Relaxed crystal structures

SnV4O12 (C2/c), relaxed in r2SCAN:
{"group": "C2/c", "cell": {"a": 13.593, "b": 7.02, "c": 9.31, "beta": 112.51}, "sites": [["Sn", "4e", 0, 0.1276, 0.25], ["V", "8f", 0.1809, 0.8799, 0.5631], ["V", "8f", 0.1747, 0.37, 0.5624], ["O", "8f", 0.1409, 0.8801, 0.7174], ["O", "8f", 0.1569, 0.3698, 0.7243], ["O", "8f", 0.066, 0.9125, 0.4117], ["O", "8f", 0.0543, 0.3294, 0.4188], ["O", "8f", 0.228, 0.8756, 0.067], ["O", "8f", 0.2098, 0.3732, 0.0471]]}

SnV4O12 (C2/c), relaxed in PBEsol:
{"group": "C2/c", "cell": {"a": 13.609, "b": 7.035, "c": 9.303, "beta": 113.22}, "sites": [["Sn", "4e", 0, 0.1267, 0.25], ["V", "8f", 0.1834, 0.8784, 0.5666], ["V", "8f", 0.1775, 0.3692, 0.564], ["O", "8f", 0.1422, 0.8798, 0.7199], ["O", "8f", 0.1604, 0.3694, 0.7278], ["O", "8f", 0.0672, 0.9128, 0.413], ["O", "8f", 0.0555, 0.3291, 0.4203], ["O", "8f", 0.2291, 0.8757, 0.0673], ["O", "8f", 0.2098, 0.3734, 0.0469]]}
